Relaxed structures: LiZnBO3

In LiZnBO3, one B atom in 8 (site 2 of 2) was replaced by Si, Ga or Ge. All runs used one cell of 48 atoms, in which the atoms and the lattice relaxed.

LiZnBO3 (P-1), relaxed in r2SCAN+D3(BJ)-ATM:
{"group": "P-1", "cell": {"a": 5.057, "b": 5.956, "c": 7.948, "alpha": 77.1, "beta": 89.93, "gamma": 89.47}, "sites": [["B", "2i", 0.1735, 0.3361, 0.4136], ["B", "2i", 0.3332, 0.1632, 0.076], ["Li", "2i", 0.1732, 0.7272, 0.1021], ["Li", "2i", 0.1768, 0.029, 0.7732], ["O", "2i", 0.0981, 0.6755, 0.5995], ["O", "2i", 0.1988, 0.2663, 0.9278], ["O", "2i", 0.1997, 0.0045, 0.1978], ["O", "2i", 0.2999, 0.1669, 0.5354], ["O", "2i", 0.306, 0.5113, 0.305], ["O", "2i", 0.4037, 0.7881, 0.9031], ["Zn", "2i", 0.3225, 0.842, 0.4195], ["Zn", "2i", 0.3421, 0.537, 0.7825]]}

Si substituting for B (site 2 of 2) in LiZnBO3 (P-1), 1 in 8, relaxed in r2SCAN:
48
Lattice="-5.061 -6.2399 0.0904 5.1282 -6.2244 0.0969 -0.0393 4.2128 7.7555" pbc="T T T"
O -1 -4.804 0.616
B -3.327 -7.358 0.713
O 4.053 -4.712 0.663
Li 0.911 -4.803 0.827
Li 0.929 -10.94 0.896
O -2.006 -7.728 0.922
O 3.295 -7.749 0.906
Si 1.675 -7.764 0.986
O -3.98 -6.533 1.623
Zn -1.466 -3.299 1.678
Zn 3.346 -3.234 1.683
Li -0.842 -0.146 1.721
O 1.003 -6.528 1.763
Li -0.95 -6.409 1.915
O 1.441 -9.157 1.964
O 1.56 -3.753 2.443
O -0.511 -9.115 3.294
B 0.84 -8.926 3.267
Zn 1.744 -5.641 3.311
B 0.888 -2.917 3.323
O -0.486 -2.845 3.266
Zn 1.603 -0.148 3.398
O 3.603 -6.109 3.723
O -1.521 -6.259 3.799
O -3.572 -2.283 4.225
O 1.544 -2.112 4.236
Zn -1.685 -1.847 4.443
Zn 3.491 -2.032 4.579
B -0.872 0.901 4.599
B -0.887 -5.443 4.745
O 0.503 0.813 4.658
O 0.502 -5.46 4.755
O 3.562 -4.55 5.577
O -1.554 -4.703 5.657
Li -4.161 -1.876 6.077
Li 0.894 -1.893 6.131
Zn 1.765 -5.071 6.17
Zn 1.699 1.216 6.16
O -1.05 -1.679 6.271
O 4.085 -1.646 6.355
Li -0.865 2.735 6.933
Li -0.955 -3.547 6.997
O -3.043 -0.56 7.034
O 2.026 -0.583 7.056
B -1.721 -0.923 7.208
O 0.951 -3.705 7.293
O -4.031 -3.544 7.331
B 3.363 -0.887 7.257

Si substituting for B (site 2 of 2) in LiZnBO3 (P-1), 1 in 8, relaxed in PBEsol:
48
Lattice="-5.0677 -6.2508 0.099 5.1213 -6.2244 0.0977 -0.0407 4.2106 7.753" pbc="T T T"
O -1.01 -4.813 0.629
B -3.333 -7.368 0.722
O 4.049 -4.707 0.66
Li 0.906 -4.804 0.83
Li 0.918 -10.942 0.902
O 3.3 -7.75 0.91
O -2.01 -7.742 0.935
Si 1.672 -7.772 0.99
O -3.99 -6.536 1.631
Zn -1.464 -3.299 1.675
Zn 3.339 -3.237 1.686
Li -0.845 -0.14 1.722
O 0.987 -6.533 1.771
Li -0.962 -6.423 1.926
O 1.445 -9.176 1.973
O 1.556 -3.762 2.441
O -0.519 -9.118 3.301
B 0.838 -8.929 3.274
Zn 1.734 -5.652 3.317
O -0.499 -2.865 3.276
B 0.881 -2.928 3.327
Zn 1.595 -0.159 3.397
O 3.595 -6.116 3.717
O -1.538 -6.27 3.8
O -3.569 -2.283 4.235
O 1.536 -2.113 4.239
Zn -1.687 -1.841 4.444
Zn 3.484 -2.019 4.569
B -0.874 0.895 4.6
O 0.506 0.817 4.65
B -0.902 -5.458 4.755
O 0.493 -5.47 4.758
O 3.554 -4.565 5.591
O -1.565 -4.724 5.678
Li -4.165 -1.881 6.077
Li 0.888 -1.896 6.128
Zn 1.757 -5.08 6.17
Zn 1.694 1.212 6.161
O -1.055 -1.686 6.274
O 4.078 -1.647 6.347
Li -0.97 -3.562 7.008
Li 4.253 -3.493 7.025
O -3.059 -0.567 7.036
O 2.009 -0.585 7.051
B -1.733 -0.931 7.212
O 0.94 -3.714 7.288
O -4.043 -3.558 7.335
B 3.352 -0.885 7.25

Ge substituting for B (site 2 of 2) in LiZnBO3 (P-1), 1 in 8, spin-polarized, relaxed in r2SCAN:
48
Lattice="-4.9646 -6.1905 0.0664 5.1024 -6.2308 0.1249 -0.0219 4.1979 7.8137" pbc="T T T"
O -1.008 -4.729 0.626
B -3.232 -7.378 0.689
O 4.037 -4.782 0.696
Li 0.907 -4.665 0.82
Ge 1.505 -7.79 0.904
O -1.899 -7.739 0.87
Li -4.105 -4.756 0.898
O 3.278 -7.897 0.998
O -3.894 -6.603 1.616
O 0.985 -6.343 1.738
Li -0.852 -0.263 1.744
Zn -1.53 -9.445 1.79
Zn -1.607 -3.381 1.85
Li -0.907 -6.345 1.858
O 1.63 -3.696 2.473
O -3.392 -3.909 2.564
O -0.375 -9.149 3.35
Zn 1.791 -5.608 3.289
O -0.429 -2.818 3.288
B 0.951 -2.837 3.334
Zn -3.332 -6.031 3.366
B 1.005 -9.268 3.518
O -1.428 -6.161 3.754
O 3.6 -6.13 3.776
O 1.6 -2.016 4.217
O -3.499 -2.274 4.351
Zn -1.627 -1.87 4.491
Zn 3.529 -1.937 4.547
B -0.857 0.864 4.648
B -0.793 -5.35 4.703
O 0.51 0.741 4.739
O 0.582 -5.435 4.753
O -1.47 -4.566 5.572
O 3.566 -4.586 5.644
Li -4.091 -1.808 6.148
Li 0.938 -1.707 6.07
Zn 1.761 -5.021 6.21
Zn -3.237 -4.939 6.241
O -1.036 -1.536 6.3
O 4.037 -1.652 6.39
Li -0.897 -3.411 6.935
O 1.017 -3.436 7.025
Li 4.218 -3.529 7.115
O -3.034 -0.457 7.112
O 2.059 -0.469 7.116
O -3.923 -3.516 7.346
B 3.363 -0.88 7.318
B -1.702 -0.812 7.266

Ge substituting for B (site 2 of 2) in LiZnBO3 (P-1), 1 in 8, spin-polarized, relaxed in PBEsol:
48
Lattice="-4.9752 -6.1889 0.0629 5.1036 -6.2214 0.1161 -0.0228 4.2019 7.8117" pbc="T T T"
O -1.006 -4.725 0.62
B -3.242 -7.373 0.684
O 4.038 -4.766 0.684
Li 0.91 -4.656 0.813
Ge 1.506 -7.802 0.916
O -1.906 -7.733 0.87
Li -4.114 -4.746 0.886
O 3.291 -7.888 0.993
O -3.913 -6.594 1.61
O 0.976 -6.336 1.737
Li -0.86 -0.253 1.746
Zn -1.54 -9.439 1.784
Zn -1.606 -3.382 1.846
Li -0.916 -6.342 1.854
O -3.404 -3.888 2.533
O 1.633 -3.696 2.467
O -0.387 -9.133 3.343
Zn 1.783 -5.615 3.288
O -0.433 -2.824 3.292
B 0.95 -2.835 3.329
Zn -3.345 -6.054 3.363
B 0.999 -9.244 3.496
O -1.44 -6.154 3.744
O 3.596 -6.12 3.762
O 1.597 -1.999 4.209
O -3.502 -2.262 4.343
Zn -1.632 -1.866 4.486
Zn 3.526 -1.925 4.539
B -0.861 0.869 4.642
O 0.576 -5.43 4.749
B -0.804 -5.342 4.699
O 0.513 0.761 4.721
O -1.479 -4.557 5.574
O 3.565 -4.577 5.642
Li 0.936 -1.701 6.066
Li 1.002 -8.014 6.248
Zn 1.76 -5.005 6.201
Zn -3.249 -4.923 6.225
O -1.033 -1.53 6.289
O 4.038 -1.64 6.376
Li -0.909 -3.409 6.94
O 1.005 -3.437 7.025
Li 4.216 -3.519 7.107
O -3.043 -0.454 7.103
O 2.049 -0.457 7.1
O -3.936 -3.508 7.336
B 3.358 -0.862 7.303
B -1.706 -0.804 7.256

Ge substituting for B (site 2 of 2) in LiZnBO3 (P-1), 1 in 8, spin-polarized, relaxed in r2SCAN+D3(BJ)-ATM:
48
Lattice="-4.9512 -6.1277 0.0375 5.1067 -6.1816 0.1029 -0.0222 4.1921 7.8159" pbc="T T T"
O -0.99 -4.677 0.6
B -3.222 -7.304 0.654
O 4.048 -4.742 0.679
O -1.886 -7.657 0.826
Li 0.918 -4.616 0.802
Ge 1.509 -7.729 0.865
Li -4.094 -4.699 0.873
O 3.281 -7.819 0.959
O -3.885 -6.541 1.589
O 0.983 -6.296 1.716
Li -0.851 -0.255 1.742
Zn -1.509 -9.354 1.751
Li -0.901 -6.284 1.829
Zn -1.592 -3.344 1.83
O -3.38 -3.858 2.541
O 1.637 -3.66 2.451
O -0.359 -9.056 3.307
Zn -3.319 -5.967 3.335
Zn 1.796 -5.579 3.266
O -0.419 -2.783 3.266
B 0.959 -2.807 3.315
B 1.019 -9.174 3.478
O -1.416 -6.085 3.719
O 3.61 -6.066 3.746
O 1.605 -1.994 4.207
O -3.493 -2.232 4.337
Zn -1.615 -1.866 4.486
Zn 3.53 -1.93 4.546
B -0.854 0.88 4.637
O 0.59 -5.374 4.727
B -0.783 -5.273 4.666
O 0.511 0.748 4.735
O -1.459 -4.473 5.524
O 3.577 -4.508 5.604
Li 0.939 -1.645 6.049
Li 1.023 -7.929 6.229
Zn 1.774 -4.938 6.17
Zn -3.224 -4.849 6.197
O -1.027 -1.49 6.281
O 4.044 -1.611 6.376
Li -0.885 -3.35 6.915
O 1.021 -3.368 6.991
Li 4.226 -3.475 7.096
O -3.022 -0.417 7.1
O 2.066 -0.434 7.106
B -1.69 -0.768 7.248
O -3.916 -3.446 7.316
B 3.37 -0.844 7.306
